Relaxed structures from a DFT study of N on O's site next to interstitial H in HfSiO4 (I41/amd)

They can include metastable forms, forms that only their symmetry keeps from distorting, and reference structures, such as a clean host or a free molecule. Many lattices were held, and may come from another functional. Learned potentials proposed many of the starting structures, and made any amorphous part.

A supercell with the defect (1 H, 30 Hf, 1 N, 119 O and 30 Si atoms, charge -1, net moment 1 μB), relaxed in HSE06:
181
Lattice="9.8718 3.2906 8.9562 3.2906 -9.8718 -8.9562 -3.2906 9.8718 -8.9562" pbc="T T T"
O -0.02 0.443 -16.764
Si -0.025 1.649 -15.677
O 1.138 -1.642 -15.277
O 1.167 1.669 -14.576
Hf 3.234 1.659 -14.182
O 3.275 -0.405 -13.721
O -0.007 3.725 -13.096
Si 3.292 -1.642 -12.68
Hf -0.013 1.644 -12.684
O 2.071 -4.939 -12.273
O 2.058 1.664 -12.26
O 4.501 1.662 -12.247
O 2.079 -1.649 -11.593
O 4.511 -1.638 -11.598
Si 3.289 -4.936 -11.199
Si 3.281 1.651 -11.188
Hf 0.003 4.937 -11.19
O 0.001 0.43 -10.785
O 6.581 0.43 -10.777
O -0.012 2.856 -10.782
O 6.584 2.864 -10.778
O 3.288 -6.149 -10.115
O 3.293 -3.723 -10.116
O 3.279 0.434 -10.108
O 3.278 2.862 -10.102
Hf 3.291 -8.228 -9.706
Hf 3.295 -1.644 -9.705
Si -0.002 1.641 -9.702
Si 6.583 1.648 -9.701
Hf 3.287 4.937 -9.698
O 1.224 -1.651 -9.291
O 5.37 -1.644 -9.286
O -1.209 4.925 -9.295
O 1.213 4.916 -9.3
O 5.365 4.936 -9.292
O -1.23 8.218 -8.66
O 5.366 -4.921 -8.626
O 1.213 1.637 -8.624
O 5.363 1.646 -8.626
O 7.794 1.647 -8.618
Hf 3.295 -4.935 -8.214
Si 6.584 -1.64 -8.209
Hf 3.286 1.645 -8.209
Si 0.004 4.908 -8.206
Si 6.579 4.937 -8.212
O 3.282 -7.007 -7.799
O 3.296 -2.86 -7.798
O 3.295 -0.432 -7.796
O 3.29 3.72 -7.794
O 3.291 6.145 -7.798
O 6.585 -2.851 -7.127
O 6.58 -0.428 -7.129
O -0.002 3.676 -7.145
O 6.57 3.723 -7.132
O 0.017 6.082 -7.111
O 6.586 6.148 -7.131
Hf 6.583 -4.925 -6.716
Si 3.298 -1.646 -6.717
Hf -0.001 1.638 -6.714
Hf 6.572 1.648 -6.722
Si 3.288 4.935 -6.715
Hf -0.011 8.234 -6.713
O 2.087 -4.936 -6.309
O 4.509 -4.931 -6.303
O 2.076 1.642 -6.305
O 4.498 1.644 -6.306
O 8.606 1.646 -6.286
O 4.565 8.205 -6.293
O 2.161 8.273 -6.303
O 2.087 -1.647 -5.635
O 4.511 -1.646 -5.637
O 8.656 -1.646 -5.638
O 2.084 4.92 -5.627
O 4.505 4.936 -5.638
O 8.633 4.931 -5.641
Si 3.296 -4.935 -5.223
Hf 6.584 -1.641 -5.222
Si 3.287 1.642 -5.222
Si 9.837 1.646 -5.224
Hf 6.572 4.936 -5.223
Hf 0.001 4.954 -5.245
Si 3.35 8.204 -5.218
O 6.586 -6.142 -4.812
O 6.587 -3.716 -4.809
O 0.008 0.432 -4.811
O 6.566 0.43 -4.806
O -0.004 2.862 -4.816
O 6.561 2.862 -4.808
O 0.006 7 -4.774
O 6.601 7.009 -4.807
O 3.295 -3.72 -4.145
O 9.868 -3.734 -4.143
O 3.29 0.428 -4.145
O 9.853 0.433 -4.135
O 3.292 2.853 -4.139
O 9.85 2.857 -4.134
O 3.312 6.994 -4.136
O 3.36 9.409 -4.116
Si 6.584 -4.932 -3.73
Hf 3.295 -1.646 -3.726
Hf 9.876 -1.646 -3.734
Si 6.571 1.647 -3.731
Si -0.001 1.651 -3.736
Hf 3.285 4.928 -3.728
Si 6.593 8.226 -3.73
O 5.371 -1.651 -3.323
O 7.797 -1.65 -3.323
O 1.22 -1.645 -3.314
O 1.217 4.929 -3.315
O 5.363 4.94 -3.318
O 7.788 4.933 -3.318
O 5.369 -4.935 -2.653
O 1.211 1.648 -2.655
O 7.787 1.649 -2.652
O 7.796 -4.937 -2.648
O 5.361 1.645 -2.646
O 5.383 8.213 -2.644
O 7.804 8.232 -2.648
Hf 9.87 -4.942 -2.24
Si 6.584 -1.65 -2.24
Hf 3.288 1.643 -2.23
Hf 9.874 1.644 -2.241
Si 6.576 4.938 -2.238
Hf 3.3 8.223 -2.235
O 3.304 -2.859 -1.834
O 9.873 -2.864 -1.832
O 3.293 -0.431 -1.835
O 9.872 -0.436 -1.828
O 3.297 3.725 -1.826
O 3.289 6.151 -1.826
O 6.588 -2.864 -1.162
O 6.587 -0.43 -1.174
O 6.574 3.723 -1.161
O 6.585 6.15 -1.157
O 6.574 10.3 -1.161
Hf 6.586 1.641 -0.753
Si 9.873 -1.651 -0.75
Si 3.297 -1.644 -0.746
Si 3.292 4.94 -0.746
Hf 6.589 8.232 -0.745
O 2.077 1.679 -0.354
O 11.082 -4.931 -0.339
O 4.504 1.648 -0.32
O 8.675 1.66 -0.349
O 4.506 8.225 -0.334
O 8.664 -1.657 0.331
O 4.528 -1.63 0.305
O 11.092 -1.648 0.327
O 4.507 4.949 0.331
O 8.655 4.922 0.332
Si 9.882 1.644 0.743
Hf 6.583 4.937 0.742
Hf 6.578 -1.642 0.756
Si 3.276 1.676 0.756
Hf 6.597 11.518 0.765
O 6.691 0.438 1.111
O 6.6 2.87 1.15
O 6.587 7.01 1.159
O 6.57 9.433 1.153
O 9.884 0.429 1.821
O 3.195 0.501 1.842
O 3.27 2.913 1.813
O 9.891 2.856 1.823
Hf 9.889 -1.646 2.231
Si 6.64 1.641 2.21
Si 6.581 8.226 2.238
O 5.369 4.937 2.645
O 7.794 4.93 2.652
H 5.211 0.42 3.212
N 5.357 1.436 3.301
O 7.843 1.682 3.302
O 7.787 8.218 3.326
Hf 9.885 1.646 3.737
Si 6.579 4.928 3.729
O 9.889 -0.432 4.147
O 6.56 3.702 4.794
Hf 6.574 1.626 5.222
O 8.665 1.644 5.632
O 8.654 4.933 6.299
Si 9.872 1.646 6.72
O 9.868 2.865 7.794
